Relaxed structures from a DFT study of the hcp Ru(0001) / 4 atomic planes of W2N (fcc metal with ordered N in half of its octahedral holes)(001) / hcp Ru(0001) junction

They can include metastable forms and reference structures, such as a clean host or a free molecule. Learned potentials proposed many of the starting structures, and made any amorphous part.

The stack (N20Ru150W40), relaxed in r2SCAN under constraints:
210
Lattice="9.6967 0 0 0.25 9.6919 0 0 0 41" pbc="T T F"
Ru 8.201 0.432 6.5
Ru 1.107 1.079 6.5
Ru 3.709 1.725 6.5
Ru 6.312 2.371 6.5
Ru 8.914 3.017 6.5
Ru 1.82 3.663 6.5
Ru 4.423 4.309 6.5
Ru 7.025 4.955 6.5
Ru 9.627 5.601 6.5
Ru 2.533 6.248 6.5
Ru 5.136 6.894 6.5
Ru 7.738 7.54 6.5
Ru 0.644 8.186 6.5
Ru 3.246 8.832 6.5
Ru 5.849 9.478 6.5
Ru 2.601 0.644 8.637
Ru 5.203 1.291 8.637
Ru 7.806 1.937 8.637
Ru 0.711 2.583 8.637
Ru 3.314 3.229 8.637
Ru 5.916 3.875 8.637
Ru 8.519 4.521 8.637
Ru 1.424 5.167 8.637
Ru 4.027 5.813 8.637
Ru 6.629 6.46 8.637
Ru 9.232 7.106 8.637
Ru 2.138 7.752 8.637
Ru 4.74 8.398 8.637
Ru 7.343 9.044 8.637
Ru 9.945 9.69 8.637
Ru 8.208 0.416 10.77
Ru 1.105 1.078 10.774
Ru 3.699 1.733 10.75
Ru 6.311 2.381 10.755
Ru 8.922 3.023 10.761
Ru 1.824 3.667 10.782
Ru 4.425 4.315 10.793
Ru 7.025 4.958 10.777
Ru 9.63 5.6 10.781
Ru 2.531 6.254 10.778
Ru 5.131 6.898 10.776
Ru 7.733 7.535 10.77
Ru 0.646 8.188 10.769
Ru 3.245 8.828 10.784
Ru 5.845 9.462 10.763
Ru 5.208 1.275 12.829
Ru 7.815 1.918 12.822
Ru 2.607 0.642 12.894
Ru 0.714 2.589 12.913
Ru 3.325 3.248 12.908
Ru 5.923 3.874 12.897
Ru 8.507 4.516 12.919
Ru 1.437 5.166 12.92
Ru 4.031 5.816 12.937
Ru 6.625 6.443 12.94
Ru 9.231 7.123 12.908
Ru 2.11 7.777 12.937
Ru 4.726 8.411 12.928
Ru 7.329 9.057 12.883
Ru 0.249 9.679 12.907
Ru 3.779 1.727 14.915
Ru 6.347 2.298 14.927
Ru 1.121 1.061 15.012
Ru 8.92 2.931 14.977
Ru 9.591 5.536 14.997
Ru 2.524 6.257 15.028
Ru 7.745 7.537 14.989
Ru 8.219 0.451 15.119
Ru 1.846 3.591 15.125
Ru 5.137 6.851 15.051
Ru 5.868 9.485 15.088
Ru 4.387 4.361 15.203
Ru 7.014 5.019 15.155
Ru 0.616 8.169 15.163
Ru 3.228 8.843 15.213
W 6.02 3.07 17.136
W 2.878 1.136 17.192
W 9.573 3.894 17.17
W 2.846 4.996 17.234
W 8.511 6.584 17.209
W 0.116 0.538 17.346
N 1.858 3.245 17.254
W 4.607 8.386 17.279
W 7.369 9.291 17.339
W 5.557 5.69 17.443
W 1.669 7.593 17.412
N 0.75 5.738 17.608
N 6.545 7.485 17.67
N 4.419 2.22 17.902
N 7.877 3.115 17.866
W 5.189 0.775 19.088
W 1.347 2.522 19.133
W 7.46 4.604 19.188
W 3.595 6.624 19.212
W 9.366 8.444 19.17
W 8.168 1.767 19.352
N 2.513 4.599 19.412
N 8.379 6.538 19.394
W 2.595 9.455 19.403
N 0.344 0.698 19.492
W 4.372 3.567 19.534
N 4.574 8.54 19.491
W 0.632 5.543 19.61
N 6.257 2.603 19.674
W 6.472 7.531 19.702
W 5.454 5.561 21.043
W 9.288 3.62 21.142
W 1.604 7.506 21.078
N 5.187 0.708 21.171
W 3.297 1.691 21.187
N 1.433 2.632 21.255
N 7.337 4.554 21.316
N 3.524 6.559 21.342
N 9.378 8.509 21.296
W 7.486 9.433 21.414
W 2.54 4.67 21.525
W 8.382 6.491 21.543
W 0.448 0.696 21.643
W 4.523 8.501 21.645
W 6.352 2.564 21.688
N 6.866 1.041 22.946
N 5.473 5.579 23.068
N 1.597 7.448 23.112
N 3.393 1.884 23.343
N 9.291 3.726 23.281
W 4.504 3.769 23.323
W 0.621 5.583 23.257
W 6.45 7.352 23.304
W 1.64 2.836 23.412
W 9.314 8.309 23.446
W 2.392 9.264 23.384
W 4.968 0.685 23.473
W 8.56 1.839 23.457
W 7.332 4.571 23.51
W 3.561 6.5 23.508
Ru 3.681 2.512 25.506
Ru 8.929 3.85 25.523
Ru 1.83 4.539 25.53
Ru 7.755 8.326 25.51
Ru 6.28 3.197 25.578
Ru 5.14 7.685 25.577
Ru 1.072 1.84 25.664
Ru 4.409 5.167 25.685
Ru 7.009 5.868 25.678
Ru 9.648 6.496 25.656
Ru 2.559 7.113 25.743
Ru 0.673 9.005 25.729
Ru 3.282 9.646 25.738
Ru 5.655 0.589 25.792
Ru 8.184 1.197 25.781
Ru 2.215 2.99 27.726
Ru 4.819 3.611 27.749
Ru 7.422 4.268 27.735
Ru 0.335 4.91 27.714
Ru 1.531 0.411 27.85
Ru 4.127 1.054 27.831
Ru 6.721 1.72 27.842
Ru 9.32 2.349 27.778
Ru 2.926 5.552 27.783
Ru 5.529 6.226 27.788
Ru 8.139 6.866 27.8
Ru 1.019 7.498 27.832
Ru 3.65 8.157 27.836
Ru 6.257 8.777 27.853
Ru 8.853 9.427 27.856
Ru 5.611 0.609 29.941
Ru 8.214 1.26 29.944
Ru 1.115 1.915 29.931
Ru 3.708 2.56 29.922
Ru 6.312 3.208 29.936
Ru 8.914 3.849 29.917
Ru 1.818 4.481 29.922
Ru 4.428 5.124 29.93
Ru 7.03 5.767 29.929
Ru 9.63 6.409 29.937
Ru 2.534 7.064 29.932
Ru 5.139 7.707 29.938
Ru 7.745 8.356 29.932
Ru 0.655 9.011 29.941
Ru 3.259 9.657 29.947
Ru 1.506 0.399 32.068
Ru 4.109 1.045 32.068
Ru 6.711 1.691 32.068
Ru 9.313 2.337 32.068
Ru 2.219 2.983 32.068
Ru 4.822 3.63 32.068
Ru 7.424 4.276 32.068
Ru 0.33 4.922 32.068
Ru 2.932 5.568 32.068
Ru 5.535 6.214 32.068
Ru 8.137 6.86 32.068
Ru 1.043 7.506 32.068
Ru 3.645 8.152 32.068
Ru 6.248 8.799 32.068
Ru 8.85 9.445 32.068
Ru 5.602 0.611 34.205
Ru 8.205 1.257 34.205
Ru 1.11 1.903 34.205
Ru 3.713 2.549 34.205
Ru 6.315 3.195 34.205
Ru 8.918 3.842 34.205
Ru 1.824 4.488 34.205
Ru 4.426 5.134 34.205
Ru 7.029 5.78 34.205
Ru 9.631 6.426 34.205
Ru 2.537 7.072 34.205
Ru 5.139 7.718 34.205
Ru 7.742 8.364 34.205
Ru 0.647 9.011 34.205
Ru 3.25 9.657 34.205

The stack (N20Ru150W40), relaxed in r2SCAN under constraints:
210
Lattice="9.6967 0 0 0.25 9.6919 0 0 0 41" pbc="T T F"
Ru 8.201 0.432 6.5
Ru 1.107 1.079 6.5
Ru 3.709 1.725 6.5
Ru 6.312 2.371 6.5
Ru 8.914 3.017 6.5
Ru 1.82 3.663 6.5
Ru 4.423 4.309 6.5
Ru 7.025 4.955 6.5
Ru 9.627 5.601 6.5
Ru 2.533 6.248 6.5
Ru 5.136 6.894 6.5
Ru 7.738 7.54 6.5
Ru 0.644 8.186 6.5
Ru 3.246 8.832 6.5
Ru 5.849 9.478 6.5
Ru 2.601 0.644 8.637
Ru 5.203 1.291 8.637
Ru 7.806 1.937 8.637
Ru 0.711 2.583 8.637
Ru 3.314 3.229 8.637
Ru 5.916 3.875 8.637
Ru 8.519 4.521 8.637
Ru 1.424 5.167 8.637
Ru 4.027 5.813 8.637
Ru 6.629 6.46 8.637
Ru 9.232 7.106 8.637
Ru 2.138 7.752 8.637
Ru 4.74 8.398 8.637
Ru 7.343 9.044 8.637
Ru 9.945 9.69 8.637
Ru 8.204 0.434 10.769
Ru 1.106 1.075 10.785
Ru 3.706 1.709 10.763
Ru 6.319 2.354 10.77
Ru 8.913 3.016 10.774
Ru 1.81 3.671 10.751
Ru 4.421 4.319 10.755
Ru 7.033 4.961 10.761
Ru 9.632 5.605 10.782
Ru 2.536 6.253 10.793
Ru 5.136 6.897 10.776
Ru 7.741 7.539 10.781
Ru 0.642 8.192 10.778
Ru 3.242 8.836 10.776
Ru 5.844 9.473 10.77
Ru 3.319 3.213 12.83
Ru 5.927 3.855 12.821
Ru 9.669 0.023 12.936
Ru 2.588 0.657 12.927
Ru 5.19 1.303 12.883
Ru 7.808 1.925 12.908
Ru 0.718 2.579 12.896
Ru 8.522 4.527 12.914
Ru 1.435 5.187 12.909
Ru 4.034 5.813 12.896
Ru 6.617 6.454 12.917
Ru 9.246 7.104 12.919
Ru 2.141 7.754 12.935
Ru 4.736 8.381 12.94
Ru 7.341 9.061 12.907
Ru 1.889 3.663 14.918
Ru 4.459 4.235 14.921
Ru 8.93 2.999 15.014
Ru 7.03 4.873 14.976
Ru 7.703 7.473 14.995
Ru 0.636 8.193 15.027
Ru 5.857 9.474 14.989
Ru 3.73 1.73 15.091
Ru 6.332 2.389 15.117
Ru 9.655 5.528 15.13
Ru 3.249 8.789 15.052
Ru 8.175 0.412 15.159
Ru 1.091 1.084 15.215
Ru 2.498 6.299 15.202
Ru 5.126 6.956 15.152
W 4.124 5.006 17.128
W 0.996 3.05 17.192
W 7.691 5.839 17.169
W 0.961 6.936 17.24
W 6.635 8.529 17.212
W 2.476 0.624 17.284
W 5.237 1.532 17.337
W 7.931 2.448 17.341
N 9.664 5.183 17.254
W 3.672 7.629 17.443
W 9.493 9.537 17.406
N 8.569 7.682 17.611
N 4.667 9.419 17.672
N 5.986 5.059 17.842
N 2.526 4.15 17.897
W 3.309 2.713 19.084
W 9.172 4.424 19.115
W 7.236 0.679 19.197
W 5.575 6.546 19.17
W 1.707 8.56 19.227
W 6.268 3.682 19.296
W 0.462 1.671 19.433
N 0.642 6.555 19.411
N 6.496 8.472 19.397
N 2.442 0.779 19.498
N 8.143 2.628 19.489
W 2.494 5.509 19.526
W 8.47 7.514 19.614
N 4.375 4.535 19.657
W 4.595 9.465 19.704
W 7.425 5.565 21.053
W 3.578 7.49 21.053
N 3.315 2.631 21.161
W 1.418 3.611 21.162
N 9.256 4.571 21.242
W 9.429 9.441 21.165
N 7.24 0.744 21.327
N 5.46 6.483 21.311
N 1.645 8.49 21.353
W 5.342 1.64 21.466
W 0.673 6.585 21.529
W 6.485 8.411 21.545
W 8.246 2.626 21.635
W 2.408 0.743 21.651
W 4.481 4.52 21.671
N 5.017 3.031 22.927
N 7.467 5.68 23.09
N 3.588 7.434 23.083
W 0.299 1.605 23.317
N 1.422 3.617 23.313
W 2.591 5.648 23.266
W 8.455 7.499 23.28
W 4.531 9.247 23.342
N 9.43 9.424 23.271
W 9.402 4.737 23.405
W 7.112 0.513 23.465
W 3.17 2.637 23.501
W 6.699 3.84 23.498
W 5.54 6.531 23.52
W 1.714 8.422 23.503
Ru 1.435 4.42 25.412
Ru 5.282 0.555 25.545
Ru 0.24 8.945 25.535
Ru 4.056 5.121 25.572
Ru 9.272 6.297 25.634
Ru 7.375 8.247 25.577
Ru 2.93 9.592 25.585
Ru 7.883 1.213 25.744
Ru 8.546 3.759 25.662
Ru 6.619 5.632 25.722
Ru 2.195 6.926 25.661
Ru 4.783 7.631 25.718
Ru 0.801 1.838 25.771
Ru 3.404 2.415 25.825
Ru 5.984 3.06 25.78
Ru 1.078 5.893 27.748
Ru 8.876 7.85 27.738
Ru 6.735 0.078 27.782
Ru 9.357 0.73 27.815
Ru 0.368 3.326 27.835
Ru 2.96 3.975 27.831
Ru 5.549 4.605 27.818
Ru 8.19 5.262 27.794
Ru 3.672 6.534 27.782
Ru 6.283 7.214 27.796
Ru 1.779 8.5 27.754
Ru 4.376 9.157 27.818
Ru 2.251 1.364 27.881
Ru 4.868 2.004 27.905
Ru 7.448 2.678 27.855
Ru 5.259 0.503 29.949
Ru 7.852 1.159 29.943
Ru 8.567 3.761 29.94
Ru 1.468 4.411 29.925
Ru 4.071 5.052 29.942
Ru 6.681 5.693 29.93
Ru 9.282 6.345 29.942
Ru 2.177 6.988 29.932
Ru 4.782 7.631 29.942
Ru 7.398 8.275 29.938
Ru 0.295 8.91 29.927
Ru 2.895 9.552 29.95
Ru 0.751 1.819 29.962
Ru 3.356 2.47 29.962
Ru 5.964 3.116 29.965
Ru 6.745 0.088 32.078
Ru 9.347 0.734 32.078
Ru 2.253 1.38 32.078
Ru 4.856 2.026 32.078
Ru 7.458 2.672 32.078
Ru 0.364 3.319 32.078
Ru 2.966 3.965 32.078
Ru 5.569 4.611 32.078
Ru 8.171 5.257 32.078
Ru 1.077 5.903 32.078
Ru 3.679 6.549 32.078
Ru 6.282 7.195 32.078
Ru 8.884 7.841 32.078
Ru 1.79 8.488 32.078
Ru 4.392 9.134 32.078
Ru 5.251 0.522 34.215
Ru 7.854 1.168 34.215
Ru 0.759 1.814 34.215
Ru 3.362 2.46 34.215
Ru 5.964 3.107 34.215
Ru 8.567 3.753 34.215
Ru 1.472 4.399 34.215
Ru 4.075 5.045 34.215
Ru 6.677 5.691 34.215
Ru 9.28 6.337 34.215
Ru 2.186 6.983 34.215
Ru 4.788 7.629 34.215
Ru 7.39 8.276 34.215
Ru 0.296 8.922 34.215
Ru 2.899 9.568 34.215

The stack (N20Ru150W40), relaxed in r2SCAN under constraints:
210
Lattice="9.6967 0 0 0.25 9.6919 0 0 0 41" pbc="T T F"
Ru 8.201 0.432 6.5
Ru 1.107 1.079 6.5
Ru 3.709 1.725 6.5
Ru 6.312 2.371 6.5
Ru 8.914 3.017 6.5
Ru 1.82 3.663 6.5
Ru 4.423 4.309 6.5
Ru 7.025 4.955 6.5
Ru 9.627 5.601 6.5
Ru 2.533 6.248 6.5
Ru 5.136 6.894 6.5
Ru 7.738 7.54 6.5
Ru 0.644 8.186 6.5
Ru 3.246 8.832 6.5
Ru 5.849 9.478 6.5
Ru 2.601 0.644 8.637
Ru 5.203 1.291 8.637
Ru 7.806 1.937 8.637
Ru 0.711 2.583 8.637
Ru 3.314 3.229 8.637
Ru 5.916 3.875 8.637
Ru 8.519 4.521 8.637
Ru 1.424 5.167 8.637
Ru 4.027 5.813 8.637
Ru 6.629 6.46 8.637
Ru 9.232 7.106 8.637
Ru 2.138 7.752 8.637
Ru 4.74 8.398 8.637
Ru 7.343 9.044 8.637
Ru 9.945 9.69 8.637
Ru 6.307 2.374 10.75
Ru 8.199 0.42 10.761
Ru 1.11 1.072 10.774
Ru 3.706 1.718 10.757
Ru 8.906 3.029 10.754
Ru 1.814 3.666 10.756
Ru 4.419 4.314 10.769
Ru 7.027 4.966 10.789
Ru 9.623 5.608 10.773
Ru 2.538 6.249 10.78
Ru 5.139 6.903 10.765
Ru 7.738 7.546 10.778
Ru 0.638 8.186 10.769
Ru 3.252 8.832 10.774
Ru 5.852 9.462 10.787
Ru 7.803 1.924 12.845
Ru 3.303 3.224 12.849
Ru 9.685 0.022 12.904
Ru 2.6 0.634 12.918
Ru 5.217 1.275 12.871
Ru 0.697 2.579 12.865
Ru 5.914 3.881 12.865
Ru 8.51 4.544 12.9
Ru 1.414 5.155 12.902
Ru 4.061 5.81 12.9
Ru 6.637 6.454 12.944
Ru 2.14 7.779 12.907
Ru 9.23 7.09 12.95
Ru 4.734 8.407 12.971
Ru 7.339 9.05 12.958
Ru 3.748 1.748 14.938
Ru 6.319 2.385 14.916
Ru 8.882 3.003 14.929
Ru 2.527 6.213 14.941
Ru 1.846 3.631 14.97
Ru 0.654 8.206 14.998
Ru 8.224 0.459 15.105
Ru 4.376 4.312 15.071
Ru 5.131 6.837 15.053
Ru 7.756 7.467 15.053
Ru 3.233 8.814 15.143
Ru 1.122 1.091 15.183
Ru 9.654 5.607 15.188
Ru 7.008 4.96 15.335
Ru 5.819 9.483 15.252
W 0.256 2.82 17.116
W 1.546 7.158 17.13
W 3.069 1.177 17.23
W 7.379 8.936 17.241
N 7.012 4.198 17.333
W 2.529 4.391 17.288
W 5.261 5.289 17.273
W 0.245 0.071 17.376
N 5.118 0.329 17.379
W 6.014 2.281 17.401
N 0.534 5.336 17.38
W 8.158 6.192 17.399
W 4.392 8.084 17.395
N 3.366 6.251 17.679
N 9.245 7.939 17.653
W 8.105 1.339 18.988
N 9.087 3.219 18.996
W 4.237 3.241 19.104
W 2.458 9.024 19.146
W 6.309 7.115 19.154
N 3.292 1.273 19.373
W 1.467 2.27 19.366
W 7.207 4.224 19.388
N 5.269 5.165 19.417
N 7.36 9.004 19.381
W 5.212 0.291 19.48
W 0.33 5.097 19.452
N 1.463 7.057 19.518
W 3.358 6.139 19.705
W 9.271 7.997 19.677
W 6.247 2.234 20.946
W 0.336 0.375 20.973
N 8.142 1.316 21.134
N 4.337 3.207 21.233
W 9.275 3.272 21.196
W 4.394 8.082 21.17
W 2.399 4.149 21.262
W 8.14 6.104 21.284
N 6.314 7.099 21.277
N 2.495 9.06 21.27
W 3.296 1.258 21.497
W 5.367 5.132 21.546
W 7.399 9.041 21.504
N 0.518 5.153 21.65
W 1.5 7.033 21.664
N 0.361 0.433 22.998
N 6.241 2.122 22.971
W 3.591 6.091 23.249
W 5.214 0.288 23.255
W 1.448 2.18 23.251
N 9.072 3.043 23.269
N 2.593 4.175 23.318
N 4.488 8.044 23.271
W 9.36 8.301 23.274
W 4.343 3.082 23.377
W 7.074 3.983 23.363
W 6.536 7.196 23.42
W 2.477 9.128 23.41
W 8.061 1.217 23.52
W 9.349 5.546 23.534
Ru 2.6 3.411 25.316
Ru 4.038 8.579 25.398
Ru 9.65 2.763 25.463
Ru 8.486 7.278 25.465
Ru 1.383 7.912 25.544
Ru 6.624 9.249 25.506
Ru 1.852 0.903 25.597
Ru 4.476 1.534 25.597
Ru 5.231 4.058 25.58
Ru 8.953 0.165 25.652
Ru 7.081 2.158 25.709
Ru 7.761 4.739 25.682
Ru 0.725 5.368 25.721
Ru 3.288 5.986 25.734
Ru 5.86 6.621 25.711
Ru 7.468 0.592 27.744
Ru 0.378 1.28 27.7
Ru 2.97 1.916 27.706
Ru 8.194 3.215 27.749
Ru 7.007 7.736 27.732
Ru 9.62 8.348 27.746
Ru 2.519 9.012 27.692
Ru 5.123 9.655 27.678
Ru 5.547 2.56 27.751
Ru 1.097 3.826 27.75
Ru 3.694 4.489 27.785
Ru 6.305 5.146 27.802
Ru 8.911 5.791 27.785
Ru 1.804 6.446 27.805
Ru 4.391 7.095 27.779
Ru 8.969 0.184 29.881
Ru 1.87 0.824 29.872
Ru 4.468 1.467 29.885
Ru 7.069 2.121 29.871
Ru 9.681 2.762 29.877
Ru 2.581 3.404 29.861
Ru 5.189 4.056 29.881
Ru 7.793 4.704 29.895
Ru 0.701 5.341 29.896
Ru 3.3 5.996 29.9
Ru 5.901 6.652 29.893
Ru 8.498 7.298 29.876
Ru 1.409 7.95 29.889
Ru 4.006 8.6 29.863
Ru 6.605 9.23 29.876
Ru 7.47 0.618 32.013
Ru 0.375 1.264 32.013
Ru 2.978 1.91 32.013
Ru 5.58 2.557 32.013
Ru 8.183 3.203 32.013
Ru 1.089 3.849 32.013
Ru 3.691 4.495 32.013
Ru 6.293 5.141 32.013
Ru 8.896 5.787 32.013
Ru 1.802 6.433 32.013
Ru 4.404 7.079 32.013
Ru 7.007 7.726 32.013
Ru 9.609 8.372 32.013
Ru 2.515 9.018 32.013
Ru 5.117 9.664 32.013
Ru 8.963 0.184 34.15
Ru 1.869 0.83 34.15
Ru 4.472 1.476 34.15
Ru 7.074 2.122 34.15
Ru 9.677 2.768 34.15
Ru 2.582 3.415 34.15
Ru 5.185 4.061 34.15
Ru 7.787 4.707 34.15
Ru 0.693 5.353 34.15
Ru 3.295 5.999 34.15
Ru 5.898 6.645 34.15
Ru 8.5 7.291 34.15
Ru 1.406 7.938 34.15
Ru 4.009 8.584 34.15
Ru 6.611 9.23 34.15

The stack (N20Ru150W40), relaxed in r2SCAN under constraints:
210
Lattice="9.6967 0 0 0.25 9.6919 0 0 0 41" pbc="T T F"
Ru 8.201 0.432 6.5
Ru 1.107 1.079 6.5
Ru 3.709 1.725 6.5
Ru 6.312 2.371 6.5
Ru 8.914 3.017 6.5
Ru 1.82 3.663 6.5
Ru 4.423 4.309 6.5
Ru 7.025 4.955 6.5
Ru 9.627 5.601 6.5
Ru 2.533 6.248 6.5
Ru 5.136 6.894 6.5
Ru 7.738 7.54 6.5
Ru 0.644 8.186 6.5
Ru 3.246 8.832 6.5
Ru 5.849 9.478 6.5
Ru 2.601 0.644 8.637
Ru 5.203 1.291 8.637
Ru 7.806 1.937 8.637
Ru 0.711 2.583 8.637
Ru 3.314 3.229 8.637
Ru 5.916 3.875 8.637
Ru 8.519 4.521 8.637
Ru 1.424 5.167 8.637
Ru 4.027 5.813 8.637
Ru 6.629 6.46 8.637
Ru 9.232 7.106 8.637
Ru 2.138 7.752 8.637
Ru 4.74 8.398 8.637
Ru 7.343 9.044 8.637
Ru 9.945 9.69 8.637
Ru 3.699 1.736 10.742
Ru 8.205 0.426 10.762
Ru 1.101 1.079 10.766
Ru 6.305 2.381 10.756
Ru 8.91 3.026 10.758
Ru 1.821 3.672 10.774
Ru 4.421 4.322 10.792
Ru 7.025 4.963 10.776
Ru 9.632 5.608 10.785
Ru 2.535 6.257 10.774
Ru 5.132 6.899 10.775
Ru 7.737 7.537 10.774
Ru 0.653 8.179 10.774
Ru 3.247 8.814 10.786
Ru 5.85 9.463 10.768
Ru 5.179 1.278 12.822
Ru 2.614 0.634 12.852
Ru 7.794 1.936 12.856
Ru 0.695 2.597 12.855
Ru 3.311 3.237 12.891
Ru 5.914 3.888 12.892
Ru 8.506 4.52 12.911
Ru 1.447 5.17 12.921
Ru 6.625 6.447 12.942
Ru 9.231 7.13 12.934
Ru 4.736 8.401 12.946
Ru 7.339 9.055 12.896
Ru 0.257 9.675 12.9
Ru 4.036 5.811 12.958
Ru 2.128 7.768 12.984
Ru 1.129 1.104 14.924
Ru 3.723 1.724 14.924
Ru 6.297 2.343 14.913
Ru 8.227 0.436 14.995
Ru 8.882 3.036 14.981
Ru 9.605 5.532 15.008
Ru 7.741 7.538 15.02
Ru 1.772 3.686 15.075
Ru 2.529 6.193 15.055
Ru 5.158 6.851 15.059
Ru 5.893 9.517 15.081
Ru 7.032 4.966 15.18
Ru 0.641 8.178 15.191
Ru 3.225 8.865 15.249
Ru 4.401 4.329 15.311
W 0.566 0.588 17.223
W 6.88 2.834 17.237
W 8.716 6.57 17.209
W 4.865 8.409 17.222
W 9.673 3.765 17.348
W 2.818 4.696 17.297
W 3.712 1.698 17.448
N 4.753 3.608 17.355
W 5.768 5.627 17.43
W 1.924 7.483 17.389
W 7.709 9.36 17.358
N 2.958 9.465 17.364
N 8.57 1.704 17.546
N 0.915 5.621 17.623
N 6.785 7.487 17.593
W 5.612 0.777 19.083
W 1.83 2.645 19.083
W 7.703 4.651 19.154
W 3.845 6.556 19.163
W 9.708 8.444 19.154
N 0.784 0.752 19.376
N 6.661 2.674 19.388
N 8.702 6.55 19.416
N 4.866 8.488 19.384
W 4.731 3.655 19.456
N 2.811 4.613 19.452
W 2.943 9.443 19.477
W 8.573 1.719 19.566
W 6.766 7.487 19.614
W 0.922 5.602 19.652
W 3.707 1.687 21.015
W 5.752 5.57 21.102
W 7.81 9.493 21.054
N 1.818 2.676 21.216
W 9.595 3.633 21.211
W 1.936 7.538 21.19
N 5.624 0.739 21.252
N 7.664 4.614 21.281
N 3.845 6.536 21.292
N 9.71 8.492 21.283
W 0.784 0.733 21.504
W 6.623 2.638 21.514
W 4.868 8.537 21.513
W 2.798 4.643 21.584
W 8.713 6.511 21.585
N 3.715 1.668 23.044
N 5.754 5.584 23.122
N 7.792 9.493 23.075
W 8.559 1.662 23.238
W 0.916 5.59 23.219
W 4.652 3.524 23.32
N 9.572 3.679 23.313
N 1.921 7.515 23.304
W 6.866 7.621 23.309
W 2.955 9.497 23.279
W 1.812 2.592 23.37
W 7.445 4.455 23.432
W 4.061 6.701 23.444
W 9.712 8.57 23.446
W 5.611 0.718 23.458
Ru 0.23 2.957 25.357
Ru 1.657 8.112 25.418
Ru 7.297 2.32 25.488
Ru 4.24 8.799 25.477
Ru 9.171 0.435 25.609
Ru 2.104 1.093 25.613
Ru 2.86 3.599 25.593
Ru 8.686 7.46 25.586
Ru 6.838 9.439 25.647
Ru 4.723 1.753 25.66
Ru 5.447 4.249 25.688
Ru 0.91 5.561 25.743
Ru 3.503 6.18 25.743
Ru 6.102 6.849 25.671
Ru 8.033 4.942 25.755
Ru 5.098 0.155 27.733
Ru 7.704 0.837 27.725
Ru 0.596 1.474 27.709
Ru 3.185 2.115 27.748
Ru 9.843 8.576 27.721
Ru 2.754 9.209 27.683
Ru 5.823 2.765 27.758
Ru 8.415 3.397 27.776
Ru 1.321 4.048 27.777
Ru 3.937 4.687 27.813
Ru 6.535 5.349 27.812
Ru 9.15 6.007 27.845
Ru 2.019 6.651 27.816
Ru 4.625 7.302 27.767
Ru 7.24 7.922 27.77
Ru 9.197 0.385 29.892
Ru 2.097 1.027 29.893
Ru 4.697 1.677 29.882
Ru 7.304 2.321 29.891
Ru 0.212 2.963 29.876
Ru 2.811 3.613 29.893
Ru 5.419 4.259 29.909
Ru 8.024 4.904 29.911
Ru 0.933 5.549 29.925
Ru 3.531 6.206 29.901
Ru 6.124 6.859 29.906
Ru 8.729 7.513 29.899
Ru 1.635 8.163 29.881
Ru 4.23 8.797 29.894
Ru 6.842 9.44 29.893
Ru 5.097 0.179 32.031
Ru 7.7 0.825 32.031
Ru 0.606 1.471 32.031
Ru 3.208 2.117 32.031
Ru 5.81 2.763 32.031
Ru 8.413 3.409 32.031
Ru 1.319 4.055 32.031
Ru 3.921 4.702 32.031
Ru 6.524 5.348 32.031
Ru 9.126 5.994 32.031
Ru 2.032 6.64 32.031
Ru 4.634 7.286 32.031
Ru 7.237 7.932 32.031
Ru 9.839 8.578 32.031
Ru 2.745 9.225 32.031
Ru 9.194 0.391 34.168
Ru 2.099 1.037 34.168
Ru 4.702 1.683 34.168
Ru 7.304 2.329 34.168
Ru 0.21 2.975 34.168
Ru 2.812 3.621 34.168
Ru 5.415 4.267 34.168
Ru 8.017 4.914 34.168
Ru 0.923 5.56 34.168
Ru 3.526 6.206 34.168
Ru 6.128 6.852 34.168
Ru 8.73 7.498 34.168
Ru 1.636 8.144 34.168
Ru 4.239 8.79 34.168
Ru 6.841 9.436 34.168
